Relaxed structures from a DFT study of these cases:
- (tert-butyl)(dimethylamino)dimethylsilane adsorbed on bare Ru(0001)
- the reaction SiMe2(tBu)(NMe2) → C8H20NSi* + H* (by C-H scission; SiMe2(tBu)(NMe2) = (tert-butyl)(dimethylamino)dimethylsilane) on bare Ru(0001)
- the reaction SiMe2(tBu)(NMe2) → SiMe2(tBu)* + NMe2* (SiMe2(tBu)(NMe2) = (tert-butyl)(dimethylamino)dimethylsilane) on bare Ru(0001)

They can include metastable forms and reference structures, such as a clean host or a free molecule. Learned potentials proposed many of the starting structures, and made any amorphous part.

A slab (C8H21NRu64Si), relaxed in r2SCAN+rVV10 with the first 32 atoms held:
95
Lattice="10.788 0 0 -5.394 9.3427 0 0 0 27.5" pbc="T T F"
Ru 0 1.557 6
Ru 2.697 1.557 6
Ru 5.394 1.557 6
Ru 8.091 1.557 6
Ru -1.348 3.893 6
Ru 1.348 3.893 6
Ru 4.045 3.893 6
Ru 6.743 3.893 6
Ru -2.697 6.228 6
Ru 0 6.228 6
Ru 2.697 6.228 6
Ru 5.394 6.228 6
Ru -4.045 8.564 6
Ru -1.348 8.564 6
Ru 1.348 8.564 6
Ru 4.045 8.564 6
Ru 1.348 0.779 8.126
Ru 4.045 0.779 8.126
Ru 6.743 0.779 8.126
Ru 9.44 0.779 8.126
Ru 0 3.114 8.126
Ru 2.697 3.114 8.126
Ru 5.394 3.114 8.126
Ru 8.091 3.114 8.126
Ru -1.348 5.45 8.126
Ru 1.348 5.45 8.126
Ru 4.045 5.45 8.126
Ru 6.743 5.45 8.126
Ru -2.697 7.786 8.126
Ru 0 7.786 8.126
Ru 2.697 7.786 8.126
Ru 5.394 7.786 8.126
Ru 1.349 3.892 10.245
Ru -0.005 6.232 10.243
Ru 2.693 6.23 10.248
Ru 5.391 6.232 10.249
Ru 1.342 8.565 10.249
Ru 4.047 8.563 10.249
Ru 0.007 1.553 10.26
Ru 2.686 1.551 10.262
Ru 5.392 1.557 10.257
Ru 8.088 1.556 10.258
Ru -1.349 3.897 10.262
Ru 4.04 3.894 10.252
Ru 6.74 3.894 10.252
Ru -2.698 6.226 10.254
Ru -4.049 8.578 10.27
Ru -1.351 8.568 10.258
Ru 4.071 0.799 12.3
Ru 6.73 0.774 12.303
Ru 9.41 0.78 12.297
Ru -0.015 3.147 12.293
Ru 2.712 3.139 12.289
Ru 5.394 3.121 12.299
Ru 8.077 3.124 12.301
Ru -1.34 5.435 12.294
Ru 6.727 5.427 12.292
Ru 1.341 5.463 12.298
Ru 4.042 5.457 12.305
Ru -2.696 7.77 12.329
Ru 0.027 7.789 12.297
Ru 2.687 7.777 12.298
Ru 5.36 7.757 12.284
Ru 1.332 0.796 12.414
H -1.988 7.866 14.227
H 9.745 0.925 14.493
H 0.224 2.891 14.594
H -3.721 7.342 14.572
H 4.039 1.566 14.714
N 1.06 0.951 14.801
H 1.985 2.869 14.856
H 5.062 8.685 14.921
C -2.8 7.76 14.999
C 10.51 0.416 15.113
C 1.045 2.391 15.139
C 3.876 1.129 15.71
H -2.396 7.002 15.674
Si 2.336 0.089 15.774
H 4.753 0.516 15.93
H 10.228 0.617 16.154
H 0.859 2.558 16.207
H 3.855 1.961 16.419
H 6.591 7.06 17.291
H 5.266 8.218 17.389
C -3.528 9.125 17.608
H -1.75 7.832 17.786
C -4.533 7.977 17.78
H 0.359 1.325 18.018
H 2.025 1.875 18.247
H 3.92 0.159 18.293
C -2.208 8.694 18.278
C 1.352 1.02 18.353
H 6.137 7.755 18.847
H -2.409 8.408 19.316
H 1.276 0.797 19.424

A slab (C8H21NRu64Si), relaxed in r2SCAN+rVV10 with the first 32 atoms held:
95
Lattice="10.788 0 0 -5.394 9.3427 0 0 0 27.5" pbc="T T F"
Ru 0 1.557 6
Ru 2.697 1.557 6
Ru 5.394 1.557 6
Ru 8.091 1.557 6
Ru -1.348 3.893 6
Ru 1.348 3.893 6
Ru 4.045 3.893 6
Ru 6.743 3.893 6
Ru -2.697 6.228 6
Ru 0 6.228 6
Ru 2.697 6.228 6
Ru 5.394 6.228 6
Ru -4.045 8.564 6
Ru -1.348 8.564 6
Ru 1.348 8.564 6
Ru 4.045 8.564 6
Ru 1.348 0.779 8.126
Ru 4.045 0.779 8.126
Ru 6.743 0.779 8.126
Ru 9.44 0.779 8.126
Ru 0 3.114 8.126
Ru 2.697 3.114 8.126
Ru 5.394 3.114 8.126
Ru 8.091 3.114 8.126
Ru -1.348 5.45 8.126
Ru 1.348 5.45 8.126
Ru 4.045 5.45 8.126
Ru 6.743 5.45 8.126
Ru -2.697 7.786 8.126
Ru 0 7.786 8.126
Ru 2.697 7.786 8.126
Ru 5.394 7.786 8.126
Ru 2.695 1.563 10.248
Ru 5.393 1.557 10.248
Ru 8.089 1.562 10.246
Ru 4.041 3.892 10.249
Ru -1.348 8.561 10.249
Ru 1.346 8.561 10.243
Ru -0.001 1.57 10.259
Ru -1.342 3.889 10.262
Ru 1.337 3.887 10.269
Ru 6.744 3.891 10.253
Ru -2.698 6.231 10.257
Ru -0.004 6.229 10.26
Ru 2.698 6.233 10.255
Ru 5.392 6.231 10.252
Ru -4.046 8.566 10.258
Ru 4.04 8.565 10.261
Ru 1.358 0.759 12.297
Ru 4.055 0.779 12.298
Ru 6.729 0.771 12.297
Ru 9.418 0.755 12.293
Ru 2.735 3.106 12.284
Ru 5.387 3.114 12.305
Ru 8.057 3.122 12.289
Ru -1.383 5.468 12.302
Ru 1.36 5.464 12.328
Ru 4.069 5.453 12.292
Ru 6.732 5.452 12.299
Ru -2.69 7.784 12.301
Ru -0.019 7.813 12.299
Ru 2.703 7.804 12.295
Ru 5.388 7.774 12.301
Ru -0.007 3.098 12.412
H 0.969 6.022 14.241
H 1.059 0.967 14.488
H 9.508 1.09 14.562
H 2.27 4.777 14.617
H -2.013 5.064 14.678
H 8.652 2.628 14.837
N -0.012 2.777 14.795
H 2.075 2.37 14.927
C 1.436 5.362 15.023
C 1.116 1.882 15.112
C 9.532 2.046 15.117
C -1.565 5.14 15.681
H 1.871 6.089 15.714
Si 0.097 4.31 15.771
H -1.467 6.206 15.9
H 1.073 1.532 16.151
H 9.472 1.787 16.181
H -2.292 4.715 16.379
H 2.693 4.494 17.338
H 2.343 2.768 17.413
C 0.563 4.048 17.612
C 2.055 3.743 17.808
H 0.803 6.232 17.806
H -0.036 1.973 18.003
H -1.344 3.145 18.213
C -0.27 2.986 18.338
C 0.271 5.405 18.283
H -0.794 5.643 18.28
H 2.287 3.741 18.879
H 0.6 5.366 19.328
H -0.057 3.026 19.413

A slab (C8H21NRu64Si), relaxed in r2SCAN+rVV10 with the first 32 atoms held:
95
Lattice="10.788 0 0 -5.394 9.3427 0 0 0 27.5" pbc="T T F"
Ru 0 1.557 6
Ru 2.697 1.557 6
Ru 5.394 1.557 6
Ru 8.091 1.557 6
Ru -1.348 3.893 6
Ru 1.348 3.893 6
Ru 4.045 3.893 6
Ru 6.743 3.893 6
Ru -2.697 6.228 6
Ru 0 6.228 6
Ru 2.697 6.228 6
Ru 5.394 6.228 6
Ru -4.045 8.564 6
Ru -1.348 8.564 6
Ru 1.348 8.564 6
Ru 4.045 8.564 6
Ru 1.348 0.779 8.126
Ru 4.045 0.779 8.126
Ru 6.743 0.779 8.126
Ru 9.44 0.779 8.126
Ru 0 3.114 8.126
Ru 2.697 3.114 8.126
Ru 5.394 3.114 8.126
Ru 8.091 3.114 8.126
Ru -1.348 5.45 8.126
Ru 1.348 5.45 8.126
Ru 4.045 5.45 8.126
Ru 6.743 5.45 8.126
Ru -2.697 7.786 8.126
Ru 0 7.786 8.126
Ru 2.697 7.786 8.126
Ru 5.394 7.786 8.126
Ru 1.345 8.565 10.25
Ru 4.045 8.565 10.25
Ru -0.005 1.559 10.259
Ru 2.695 1.562 10.258
Ru 5.394 1.558 10.258
Ru 8.089 1.556 10.257
Ru -1.349 3.893 10.254
Ru 1.349 3.892 10.251
Ru 4.042 3.892 10.25
Ru 6.739 3.893 10.254
Ru -2.699 6.233 10.26
Ru -0.001 6.231 10.255
Ru 2.695 6.23 10.253
Ru 5.391 6.23 10.255
Ru -4.047 8.565 10.252
Ru -1.35 8.565 10.253
Ru 1.33 0.783 12.324
Ru 4.056 0.783 12.324
Ru 6.752 0.778 12.303
Ru 9.423 0.778 12.303
Ru -0.014 3.124 12.301
Ru 2.694 3.135 12.297
Ru 5.404 3.123 12.299
Ru 8.087 3.114 12.305
Ru -1.352 5.455 12.304
Ru 1.343 5.454 12.304
Ru 4.044 5.455 12.303
Ru 6.738 5.455 12.304
Ru -2.7 7.758 12.297
Ru 0.003 7.777 12.3
Ru 2.694 7.791 12.308
Ru 5.384 7.776 12.3
H 1.391 1.012 14.381
H 3.979 1.029 14.395
H 1.332 3.42 14.989
H 3.922 3.426 14.961
H -3.87 8.763 15.188
H -1.508 8.788 15.221
C 1.499 0.496 15.395
C 3.875 0.524 15.413
H 1.406 5.137 15.364
H 3.874 5.139 15.358
C 1.391 4.136 15.818
C 3.886 4.132 15.8
H 0.586 0.747 15.934
H 4.772 0.811 15.961
N 2.676 0.944 16.064
H 4.819 4.033 16.362
H 0.467 4.054 16.399
C 2.645 3.918 16.671
Si 2.651 2.145 17.346
H 2.649 5.952 17.417
H 0.191 2.07 17.827
C 2.655 4.933 17.821
H 5.099 2.128 17.891
C 1.112 1.833 18.36
C 4.17 1.856 18.395
H 3.547 4.832 18.444
H 1.776 4.83 18.463
H 1.061 0.788 18.674
H 4.242 0.807 18.691
H 1.132 2.448 19.262
H 4.11 2.454 19.308

A slab (C8H21NRu64Si), relaxed in r2SCAN+rVV10 with the first 32 atoms held:
95
Lattice="10.788 0 0 -5.394 9.3427 0 0 0 27.5" pbc="T T F"
Ru 0 1.557 6
Ru 2.697 1.557 6
Ru 5.394 1.557 6
Ru 8.091 1.557 6
Ru -1.348 3.893 6
Ru 1.348 3.893 6
Ru 4.045 3.893 6
Ru 6.743 3.893 6
Ru -2.697 6.228 6
Ru 0 6.228 6
Ru 2.697 6.228 6
Ru 5.394 6.228 6
Ru -4.045 8.564 6
Ru -1.348 8.564 6
Ru 1.348 8.564 6
Ru 4.045 8.564 6
Ru 1.348 0.779 8.126
Ru 4.045 0.779 8.126
Ru 6.743 0.779 8.126
Ru 9.44 0.779 8.126
Ru 0 3.114 8.126
Ru 2.697 3.114 8.126
Ru 5.394 3.114 8.126
Ru 8.091 3.114 8.126
Ru -1.348 5.45 8.126
Ru 1.348 5.45 8.126
Ru 4.045 5.45 8.126
Ru 6.743 5.45 8.126
Ru -2.697 7.786 8.126
Ru 0 7.786 8.126
Ru 2.697 7.786 8.126
Ru 5.394 7.786 8.126
Ru 5.39 1.556 10.25
Ru 8.092 1.555 10.248
Ru -0.001 6.226 10.242
Ru 2.692 6.226 10.247
Ru -1.349 8.57 10.248
Ru 1.345 8.565 10.247
Ru 4.045 8.571 10.25
Ru 0.009 1.553 10.276
Ru 2.685 1.552 10.263
Ru -1.351 3.897 10.254
Ru 1.349 3.89 10.266
Ru 4.041 3.895 10.255
Ru 6.74 3.895 10.253
Ru -2.696 6.228 10.261
Ru 5.389 6.23 10.254
Ru -4.051 8.579 10.26
Ru 4.079 0.781 12.283
Ru 6.739 0.778 12.304
Ru 9.404 0.771 12.288
Ru -0.016 3.132 12.323
Ru 2.708 3.128 12.312
Ru 5.407 3.118 12.292
Ru 8.062 3.117 12.29
Ru 6.736 5.436 12.298
Ru -1.353 5.463 12.293
Ru 1.351 5.476 12.299
Ru 4.04 5.459 12.299
Ru -2.689 7.771 12.301
Ru 0.01 7.781 12.296
Ru 2.684 7.784 12.297
Ru 5.365 7.762 12.291
Ru 1.347 0.764 12.424
H 0.098 3.669 14.392
H -3.074 7.831 14.357
H 2.83 3.477 14.567
H 5.451 8.081 14.639
H -1.102 2.352 14.716
H -1.914 9.136 14.82
N 1.417 0.353 14.852
H 3.965 2.156 14.929
H 10.082 0.292 15.01
C -2.895 8.705 15.027
C -0.568 3.2 15.155
C 5.556 9.011 15.224
C 3.152 2.758 15.344
H -1.318 3.968 15.383
Si 1.752 1.731 16.002
H -2.897 8.269 16.035
H 3.575 3.373 16.145
H 1.388 4.692 16.255
H 5.55 8.719 16.284
C 0.242 2.823 16.39
C 0.81 4.126 16.988
H 9.614 1.278 17.054
H -0.022 4.761 17.312
C -0.701 2.189 17.423
H 3.338 0.58 17.545
C 2.327 0.982 17.626
H -1.501 2.897 17.663
H 1.443 3.946 17.861
H 1.676 0.189 18
H 2.35 1.766 18.387
H -0.183 1.951 18.355

A slab (C8H21NRu64Si), relaxed in r2SCAN+rVV10 with the first 32 atoms held:
95
Lattice="10.788 0 0 -5.394 9.3427 0 0 0 27.5" pbc="T T F"
Ru 0 1.557 6
Ru 2.697 1.557 6
Ru 5.394 1.557 6
Ru 8.091 1.557 6
Ru -1.348 3.893 6
Ru 1.348 3.893 6
Ru 4.045 3.893 6
Ru 6.743 3.893 6
Ru -2.697 6.228 6
Ru 0 6.228 6
Ru 2.697 6.228 6
Ru 5.394 6.228 6
Ru -4.045 8.564 6
Ru -1.348 8.564 6
Ru 1.348 8.564 6
Ru 4.045 8.564 6
Ru 1.348 0.779 8.126
Ru 4.045 0.779 8.126
Ru 6.743 0.779 8.126
Ru 9.44 0.779 8.126
Ru 0 3.114 8.126
Ru 2.697 3.114 8.126
Ru 5.394 3.114 8.126
Ru 8.091 3.114 8.126
Ru -1.348 5.45 8.126
Ru 1.348 5.45 8.126
Ru 4.045 5.45 8.126
Ru 6.743 5.45 8.126
Ru -2.697 7.786 8.126
Ru 0 7.786 8.126
Ru 2.697 7.786 8.126
Ru 5.394 7.786 8.126
Ru 2.695 1.56 10.249
Ru 8.091 1.558 10.243
Ru 6.744 3.895 10.246
Ru -0.007 1.556 10.257
Ru 5.394 1.557 10.252
Ru -1.35 3.895 10.253
Ru 1.35 3.905 10.258
Ru 4.04 3.897 10.253
Ru -2.701 6.226 10.257
Ru 0.01 6.228 10.258
Ru 2.687 6.224 10.275
Ru 5.391 6.228 10.252
Ru -4.049 8.564 10.251
Ru -1.347 8.564 10.251
Ru 1.343 8.563 10.255
Ru 4.045 8.568 10.256
Ru 1.345 0.768 12.294
Ru 4.048 0.778 12.305
Ru 6.726 0.803 12.294
Ru 9.445 0.797 12.296
Ru -0.014 3.092 12.291
Ru 2.712 3.096 12.289
Ru 5.4 3.112 12.299
Ru 8.079 3.105 12.303
Ru 4.073 5.428 12.299
Ru -1.37 5.457 12.298
Ru 6.73 5.45 12.303
Ru -2.708 7.793 12.296
Ru -0.031 7.818 12.287
Ru 2.695 7.806 12.331
Ru 5.424 7.792 12.294
Ru 1.332 5.43 12.416
H 3.402 7.679 14.233
H -1.055 5.297 14.492
H 0.205 3.321 14.588
H 1.676 8.209 14.59
H 4.028 4.639 14.714
N 1.048 5.257 14.808
H 1.964 3.334 14.859
H -0.338 6.87 14.942
C 2.596 7.782 15.01
C 1.025 3.816 15.139
C -0.289 5.794 15.121
C 3.861 5.06 15.716
H 3.008 8.533 15.688
Si 2.327 6.11 15.783
H 4.741 5.664 15.953
H 0.832 3.645 16.206
H -0.576 5.579 16.158
H 3.83 4.217 16.411
H 1.19 8.479 17.305
H -0.136 7.322 17.397
C 1.857 6.414 17.616
C 0.852 7.561 17.791
H 3.632 7.71 17.803
H 0.349 4.871 18.02
H 2.014 4.318 18.246
H 3.913 6.037 18.299
C 3.177 6.843 18.289
C 1.343 5.174 18.356
H 0.733 7.781 18.858
H 2.975 7.121 19.329
H 1.267 5.392 19.428

A slab (C8H21NRu64Si), relaxed in r2SCAN+rVV10 with the first 32 atoms held:
95
Lattice="10.788 0 0 -5.394 9.3427 0 0 0 27.5" pbc="T T F"
Ru 0 1.557 6
Ru 2.697 1.557 6
Ru 5.394 1.557 6
Ru 8.091 1.557 6
Ru -1.348 3.893 6
Ru 1.348 3.893 6
Ru 4.045 3.893 6
Ru 6.743 3.893 6
Ru -2.697 6.228 6
Ru 0 6.228 6
Ru 2.697 6.228 6
Ru 5.394 6.228 6
Ru -4.045 8.564 6
Ru -1.348 8.564 6
Ru 1.348 8.564 6
Ru 4.045 8.564 6
Ru 1.348 0.779 8.126
Ru 4.045 0.779 8.126
Ru 6.743 0.779 8.126
Ru 9.44 0.779 8.126
Ru 0 3.114 8.126
Ru 2.697 3.114 8.126
Ru 5.394 3.114 8.126
Ru 8.091 3.114 8.126
Ru -1.348 5.45 8.126
Ru 1.348 5.45 8.126
Ru 4.045 5.45 8.126
Ru 6.743 5.45 8.126
Ru -2.697 7.786 8.126
Ru 0 7.786 8.126
Ru 2.697 7.786 8.126
Ru 5.394 7.786 8.126
Ru 6.738 3.893 10.248
Ru -2.7 6.228 10.24
Ru -0.013 6.225 10.216
Ru 2.707 6.232 10.247
Ru -4.042 8.571 10.248
Ru 0.002 1.562 10.256
Ru 2.694 1.558 10.256
Ru 5.394 1.559 10.25
Ru 8.089 1.56 10.254
Ru -1.351 3.891 10.254
Ru 1.344 3.884 10.258
Ru 4.042 3.888 10.251
Ru 5.389 6.226 10.259
Ru -1.349 8.567 10.26
Ru 1.34 8.569 10.251
Ru 4.037 8.567 10.264
Ru 1.362 0.748 12.291
Ru 4.044 0.789 12.301
Ru 6.745 0.792 12.302
Ru 9.426 0.775 12.295
Ru 2.724 3.111 12.293
Ru 5.395 3.112 12.305
Ru 8.057 3.107 12.286
Ru 4.059 5.438 12.317
Ru -1.325 5.465 12.329
Ru 1.341 5.47 12.286
Ru 6.746 5.456 12.29
Ru -2.724 7.801 12.295
Ru -0.01 7.776 12.321
Ru 2.706 7.814 12.315
Ru 5.407 7.791 12.322
Ru -0.014 3.095 12.394
H 4.054 7.016 13.392
C -0.072 5.973 14.02
H 1.053 5.719 14.156
H -0.13 7.008 14.435
N 0.015 3.135 14.731
H 7.775 3.885 14.725
H 1.802 2.007 14.754
H 2.052 3.763 14.793
H -0.304 1.055 14.903
H 9 2.018 14.947
C 1.419 2.95 15.163
C -0.749 1.985 15.275
Si -0.703 4.728 15.276
H -3.031 5.496 15.408
C -2.547 4.518 15.487
H 1.544 6.619 16.221
H 1.497 2.904 16.255
H -0.713 1.971 16.372
H 8.001 4.095 16.468
H -0.928 7.312 16.58
H 2.116 5.036 16.749
C -0.055 5.327 16.987
C 1.395 5.827 16.959
C -0.95 6.531 17.346
H -1.99 6.242 17.503
H 1.651 6.248 17.938
H 0.467 3.434 17.973
C -0.211 4.28 18.097
H -1.23 3.89 18.159
H -0.587 6.981 18.277
H 0.019 4.737 19.067

A slab (C8H21NRu64Si), relaxed in r2SCAN+rVV10 with the first 32 atoms held:
95
Lattice="10.788 0 0 -5.394 9.3427 0 0 0 27.5" pbc="T T F"
Ru 0 1.557 6
Ru 2.697 1.557 6
Ru 5.394 1.557 6
Ru 8.091 1.557 6
Ru -1.348 3.893 6
Ru 1.348 3.893 6
Ru 4.045 3.893 6
Ru 6.743 3.893 6
Ru -2.697 6.228 6
Ru 0 6.228 6
Ru 2.697 6.228 6
Ru 5.394 6.228 6
Ru -4.045 8.564 6
Ru -1.348 8.564 6
Ru 1.348 8.564 6
Ru 4.045 8.564 6
Ru 1.348 0.779 8.126
Ru 4.045 0.779 8.126
Ru 6.743 0.779 8.126
Ru 9.44 0.779 8.126
Ru 0 3.114 8.126
Ru 2.697 3.114 8.126
Ru 5.394 3.114 8.126
Ru 8.091 3.114 8.126
Ru -1.348 5.45 8.126
Ru 1.348 5.45 8.126
Ru 4.045 5.45 8.126
Ru 6.743 5.45 8.126
Ru -2.697 7.786 8.126
Ru 0 7.786 8.126
Ru 2.697 7.786 8.126
Ru 5.394 7.786 8.126
Ru 5.4 1.563 10.25
Ru 8.095 1.552 10.247
Ru -2.692 6.227 10.248
Ru -0.01 6.23 10.224
Ru 2.701 6.231 10.219
Ru -4.036 8.574 10.241
Ru 1.345 8.565 10.248
Ru 0.005 1.564 10.268
Ru 2.684 1.563 10.264
Ru -1.345 3.899 10.262
Ru 1.346 3.896 10.27
Ru 4.043 3.898 10.254
Ru 6.737 3.892 10.26
Ru 5.396 6.222 10.255
Ru -1.353 8.558 10.256
Ru 4.037 8.577 10.258
Ru 4.094 0.778 12.276
Ru 6.761 0.787 12.304
Ru 9.404 0.763 12.291
Ru 5.43 3.127 12.291
Ru 8.064 3.114 12.29
Ru 6.746 5.426 12.292
Ru -1.363 5.474 12.294
Ru 1.346 5.47 12.31
Ru 4.053 5.462 12.283
Ru 0.014 7.772 12.294
Ru 2.676 7.785 12.294
Ru 5.356 7.768 12.282
Ru 1.375 0.703 12.362
Ru -0.012 3.12 12.37
Ru 2.717 3.13 12.359
Ru -2.726 7.81 12.364
N -3.409 8.882 14.07
H -0.557 2.573 14.223
H 3.384 2.732 14.245
H 5.471 7.866 14.32
H 3.856 0.504 14.466
Si 1.356 4.489 14.487
H 0.084 7.31 14.849
C -0.079 3.294 14.947
C 2.926 3.488 14.939
H 2.543 7.318 14.894
C -4.46 8.285 14.893
C 3.012 0.019 14.991
H 3.751 4.16 15.178
H -0.928 3.851 15.347
H -4.065 7.453 15.489
H -1.957 8.528 15.56
H -4.903 9.038 15.559
H 2.594 0.751 15.692
H 0.301 2.606 15.711
H -0.883 6.115 15.718
H 2.687 2.88 15.817
C 0.041 6.7 15.762
C 2.514 6.755 15.837
C 1.293 5.836 15.895
H 3.459 6.21 15.925
H -0.033 7.388 16.615
H 2.474 7.487 16.653
C 1.269 5.128 17.257
H 0.392 4.486 17.373
H 2.162 4.52 17.42
H 1.235 5.874 18.06
